Relaxed structures: amorphous Sn37Zn33Si30 oxide

A learned potential made each cell by melting and quenching, and DFT then relaxed it at 0 K.

A cell of the glass, with its volume free (O62Si11Sn14Zn12), relaxed in r2SCAN+rVV10:
99
Lattice="10.9042 0 0 0 10.9042 0 0 0 10.9042" pbc="T T T"
Si 10.486 6.744 0.113
O 2.628 8.759 0.341
O 7.617 10.426 0.286
O 7.533 4.096 0.523
Sn 5.657 10.733 0.635
Zn 0.783 9.567 0.701
O 1.318 1.535 0.777
Sn 3.629 2.11 0.781
O 9.526 5.716 0.885
Zn 0.868 4.424 1.141
O 5.33 5.574 1.053
O 10.117 3.291 1.205
O 2.723 3.876 1.16
O 0.102 7.785 1.269
O 5.605 8.742 1.313
Si 8.852 4.346 1.451
O 10.349 10.74 1.529
O 3.797 0.313 1.747
Sn 3.775 8.247 1.906
Sn 8.408 10.796 2.023
Sn 10.854 1.675 2.33
O 4.87 2.933 2.255
Sn 4.071 4.793 2.399
O 3.024 6.521 2.405
O 6.385 0.201 2.577
O 2.094 9.071 2.753
O 0.628 5.558 2.889
O 8.91 1.581 2.987
O 8.495 4.473 2.998
Sn 0.942 7.517 3.237
Zn 6.252 9.198 3.313
Zn 2.714 10.837 3.308
Zn 5.571 1.659 3.527
O 8.138 9.379 3.502
O 0.533 3.071 3.615
O 0.999 0.617 3.787
O 4.686 8.355 3.815
Si 1.058 4.496 4.078
O 2.702 4.497 4.138
O 5.308 5.081 4.091
Zn 7.166 4.684 4.217
O 10.363 8.368 4.222
O 3.991 1.891 4.659
Zn 4.797 6.748 4.832
Si 9.234 9.343 4.762
Zn 8.574 1.992 4.903
O 1.743 7.46 5.137
O 9.602 10.901 5.082
O 6.705 1.463 5.203
O 3.229 10.393 5.237
Zn 3.997 3.772 5.33
O 0.336 4.988 5.423
Sn 0.425 0.931 5.692
O 7.928 3.972 5.846
Si 3.478 0.982 5.9
O 8.507 8.812 6.109
O 10.059 2.399 6.181
Sn 2.799 8.669 6.326
O 2.14 1.677 6.461
O 4.212 7.189 6.538
Si 6.379 1.069 6.742
Zn 0.525 6.732 6.699
Sn 9.812 4.369 6.756
O 4.839 4.165 6.939
O 9.479 6.419 6.869
O 4.725 1.039 6.991
O 0.688 10.307 6.989
O 6.891 10.513 7.138
O 6.575 6.031 7.531
Si 8.102 9.522 7.524
Sn 6.784 3.997 7.677
O 6.95 2.063 7.85
O 1.844 7.658 7.838
O 3.337 9.884 7.847
O 0.461 5 7.946
Sn 4.529 5.841 8.122
O 9.359 10.215 8.275
O 8.62 4.443 8.476
O 7.48 8.413 8.507
Si 0.046 10.449 8.494
Sn 8.34 6.564 8.564
Zn 4.317 0.562 8.922
O 2.915 4.98 8.91
O 0.193 1.077 9.094
Si 1.377 4.852 9.236
Sn 2.853 8.652 9.324
O 4.377 7.314 9.437
O 5.707 4.471 9.484
O 0.865 9.572 9.591
O 2.818 1.564 9.748
O 9.821 7.338 9.701
O 0.964 3.425 9.917
O 4.937 9.872 9.879
Si 1.245 1.844 10.037
Zn 6.076 8.213 9.976
O 7.134 6.51 10.299
O 0.924 5.846 10.531
O 5.244 1.571 10.628
Si 6.405 5.128 10.833

A cell of the glass, with its volume free (O64Si12Sn14Zn12), relaxed in r2SCAN+rVV10:
102
Lattice="10.7898 0 0 0 10.7898 0 0 0 10.7898" pbc="T T T"
O 6.335 0.813 0.027
Si 3.346 3.992 0.06
Sn 7.795 7.418 0.09
O 3.385 0.312 0.187
Sn 1.507 1.093 0.212
O 1.508 6.955 0.182
O 6 6.432 0.621
O 1.121 9.704 0.739
O 2.377 2.963 0.926
Si 10.42 8.993 0.974
O 6.605 3.695 1.119
O 3.885 8.339 1.132
O 10.681 1.738 1.23
O 3.845 5.008 1.183
O 9.363 10.22 1.186
O 8.316 5.797 1.366
Si 6.791 5.218 1.476
Si 1.09 6.632 1.718
Zn 7.409 10.058 1.732
O 0.458 5.206 1.869
O 7.865 8.215 1.992
Sn 2.972 9.871 2.041
Sn 4.419 6.649 2.132
O 10.718 7.811 2.113
O 2.025 0.818 2.326
O 2.403 6.821 2.74
Si 10.55 1.89 2.833
O 4.808 2.158 2.918
Sn 2.755 2.586 2.923
O 5.999 5.478 2.902
O 4.681 10.249 2.966
O 9.046 2.432 3.143
O 6.999 0.494 3.208
Sn 8.56 7.097 3.427
Si 5.398 0.757 3.544
O 0.818 2.942 3.525
Zn 0.071 4.816 3.663
O 1.932 9.202 3.699
O 10.507 0.561 3.934
Zn 5.279 3.939 3.913
O 3.314 4.183 3.91
O 9.03 5.313 4.096
O 4.453 7.182 4.272
O 6.97 7.733 4.442
Sn 8.467 1.089 4.475
O 9.557 8.441 4.495
O 2.77 1.116 4.791
Sn 2.414 7.356 4.796
O 0.818 6.149 4.969
O 5.338 0.977 5.169
Sn 1.256 10.478 5.152
Si 5.732 7.523 5.41
O 6.19 4.186 5.497
Zn 8.068 4.35 5.477
Zn 2.756 4.238 5.728
Si 3.929 1.345 5.935
O 8.078 2.336 5.926
Si 9.213 9.056 5.937
O 8.35 10.46 5.861
O 2.41 8.907 6.134
O 5.191 8.85 6.156
O 3.241 6.075 6.296
O 3.904 2.84 6.53
O 10.704 9.468 6.47
O 0.919 0.934 6.731
Zn 10.664 5.867 6.651
O 6.309 6.612 6.682
O 8.776 5.554 6.906
O 8.493 8.136 7.029
Zn 5.927 3.244 7.054
O 1.306 4.2 7.101
O 3.727 0.369 7.212
Si 7.758 6.733 7.448
Zn 8.214 1.157 7.451
Sn 3.869 9.068 7.585
Sn 0.818 2.448 7.955
O 9.635 2.706 7.971
Sn 2.506 5.947 8.136
O 0.757 6.845 8.1
Zn 0.734 10.12 8.136
O 5.844 1.867 8.398
O 7.361 3.993 8.744
O 3.769 7.381 8.751
O 8.016 0.001 8.928
O 2.428 9.666 8.903
O 5.239 10.079 8.936
O 7.625 6.769 9.043
Si 8.944 3.671 9.141
Sn 4.098 1.057 9.187
O 2.309 2.015 9.206
O 0.162 0.738 9.46
O 2.609 4.683 9.602
O 10.004 4.75 9.566
Si 6.647 10.405 9.716
Zn 10.717 6.448 9.834
Sn 6.538 2.746 10.202
O 4.513 2.992 10.244
O 8.574 2.545 10.317
Zn 2.752 8.28 10.252
Zn 9.309 0.789 10.544
O 9.759 8.09 10.517
O 6.896 9.185 10.728

A cell of the glass, with its volume free (O62Si11Sn14Zn12), relaxed in r2SCAN+rVV10:
99
Lattice="10.7814 0 0 0 10.7814 0 0 0 10.7814" pbc="T T T"
Sn 10.068 2.494 0.043
Si 3.56 7.378 0.008
O 7.407 8.395 0.036
O 1.126 5.637 0.335
O 6.747 5.169 0.56
Si 1.171 8.894 0.591
O 0.764 1.636 1.036
O 4.543 6.562 0.99
O 2.386 7.909 0.979
O 3.677 0.865 1.113
Sn 2.563 2.452 1.06
O 9.19 6.897 1.279
O 8.949 1.289 1.391
O 6.174 1.686 1.351
Si 7.635 2.261 1.359
O 10.13 4.149 1.424
Si 0.812 4.942 1.729
Si 5.642 5.666 1.693
O 0.386 9.299 1.944
Zn 7.474 8.269 2.026
Zn 10.602 0.325 2.142
Sn 8.466 5.305 2.111
O 1.978 3.907 2.236
Sn 5.124 0.486 2.513
O 7.73 3.438 2.548
O 4.927 4.457 2.508
O 6.732 6.435 2.638
O 6.646 9.976 2.682
O 0.517 5.968 2.948
Zn 0.025 8.213 3.537
O 3.841 10.046 3.45
O 8.71 8.535 3.591
O 1.669 0.858 3.718
O 9.806 0.257 3.903
O 4.52 1.851 3.964
O 10.323 3.202 4.062
O 8.821 5.247 4.129
O 7.225 1.427 4.223
Sn 5.068 3.696 4.31
Si 2.514 10.335 4.297
Sn 7.92 10.316 4.314
Sn 8.302 3.081 4.559
O 1.556 9.081 4.576
Sn 10.758 5.188 4.758
Sn 0.188 1.512 4.891
O 1.671 4.352 5.25
O 6.74 4.079 5.295
O 10.684 7.117 5.296
Zn 8.606 7.518 5.284
O 6.491 7.417 5.515
O 6.108 10.025 5.484
O 4.206 4.797 5.641
Zn 4.937 0.761 5.673
O 2.996 0.114 5.826
O 9.225 1.888 5.993
O 8.758 9.537 6.065
Si 2.725 5.011 6.27
Zn 1.399 8.065 6.3
Si 5.846 8.641 6.35
Zn 6.676 5.72 6.459
O 2.565 6.56 6.643
O 0.928 1.476 6.754
O 9.956 4.36 6.81
O 8.546 6.469 6.907
O 5.113 2.062 7.008
O 4.388 8.502 6.952
Si 2.066 0.311 7.192
O 1.273 9.703 7.477
Si 8.215 9.695 7.582
O 2.604 4.215 7.708
O 6.805 8.854 7.744
Sn 9.754 2.476 7.805
Si 9.618 5.671 7.793
O 7.922 0.467 7.908
Zn 4.167 6.892 7.936
O 7.817 3.145 8.146
O 5.852 5.748 8.218
O 0.262 6.243 8.308
O 2.894 0.907 8.421
Sn 6.376 1.594 8.472
Zn 3.726 2.755 8.465
O 9.232 9.005 8.643
Zn 0.172 10.047 9.103
O 10.122 1.13 9.271
O 10.703 3.649 9.267
Sn 1.586 4.999 9.319
O 8.712 5.672 9.271
Sn 6.872 4.508 9.43
O 5.502 0.184 9.532
O 5.46 3.088 9.503
O 3.099 6.425 9.527
Zn 6.111 9.162 9.674
Zn 3.574 10.591 9.988
O 2.654 3.375 10.122
O 4.295 8.647 10.117
Sn 9.068 7.547 10.164
O 0.116 8.242 10.319
O 1.688 10.141 10.472
O 8.05 3.046 10.73

A cell of the glass, with its volume free (O60Si11Sn13Zn12), relaxed in r2SCAN+rVV10:
96
Lattice="10.936 0 0 0 10.936 0 0 0 10.936" pbc="T T T"
O 6.392 0.977 0.467
Sn 8.974 2.953 0.557
O 1.721 4.691 0.566
Sn 5.731 9.923 0.644
O 0.764 7.609 0.674
O 3.746 9.769 0.667
O 2.269 1.184 0.773
O 10.778 2.38 1.004
Si 6.043 6.419 1.095
O 5.876 8.006 1.104
Si 0.271 9.098 1.138
O 7.55 5.843 1.15
Zn 8.664 7.466 1.38
Si 2.75 10.738 1.47
Zn 1.596 3.018 1.676
Zn 1.664 6.226 1.773
O 1.418 9.913 1.95
O 7.909 2.907 2.135
O 9.899 8.878 2.117
Zn 6.765 1.42 2.372
O 5.159 5.87 2.374
O 6.57 10.371 2.522
O 3.633 0.166 2.799
O 2.503 7.312 3.084
O 7.66 7.902 3.108
O 5.229 2.326 3.213
O 1.216 4.776 3.222
O 2.683 2.65 3.279
Zn 5.239 4.187 3.368
O 10.159 6.472 3.385
Si 3.825 1.56 3.598
Si 6.856 9.237 3.637
Sn 4.226 7.035 3.994
Sn 9.388 8.161 4.134
Si 0.009 5.297 4.171
O 5.423 8.689 4.18
O 10.048 4.025 4.61
Zn 2.558 4.116 4.627
O 0.127 0.869 4.676
O 4.169 5.165 4.675
O 0.151 9.051 4.747
O 8.06 9.734 4.699
Zn 1.571 7.679 4.854
O 3.788 0.954 5.111
O 6.527 0.85 5.235
Zn 3.967 9.859 5.203
O 0.741 5.955 5.526
O 3.303 8.074 5.516
Si 0.232 10.467 5.59
Sn 10.711 2.55 5.688
O 8.801 7.277 5.823
O 1.784 2.935 6.013
O 6.785 5.448 6.218
Sn 8.009 0.24 6.345
O 8.897 2.129 6.498
O 5.137 3.324 6.487
Sn 5.112 1.334 6.642
O 1.498 10.34 6.593
O 9.937 10.545 6.659
Si 8.101 6.237 6.802
O 5.007 10.156 6.823
Si 5.894 4.509 7.261
O 9.208 5.115 7.275
Zn 0.227 5.305 7.284
O 10.909 3.228 7.69
O 6.774 1.446 7.84
O 3.563 1.123 7.972
Sn 1.965 2.274 7.953
O 4.803 5.435 8.016
O 7.815 10.105 8.047
Sn 8.842 3.271 8.25
O 7.61 6.973 8.202
O 6.979 4.082 8.438
O 10.389 8.394 8.447
Sn 4.05 9.64 8.452
Sn 0.642 9.973 8.459
O 0.756 0.965 8.912
O 4.91 7.918 8.94
O 2.286 9.107 9.031
O 0.812 5.602 9.074
Sn 8.45 8.562 9.099
O 2.563 3.608 9.224
Si 4.613 6.4 9.294
Sn 7.112 0.52 9.561
O 5.32 10.509 9.64
O 8.731 1.768 9.758
Si 2.054 4.956 9.933
O 3.162 6.14 9.935
Zn 0.018 7.092 9.919
O 9.148 4.305 10.046
Zn 7.736 5.655 9.961
O 9.049 7.204 10.434
O 5.658 5.888 10.488
O 7.666 9.694 10.593
O 10.88 9.989 10.704
Zn 0.505 0.943 10.879
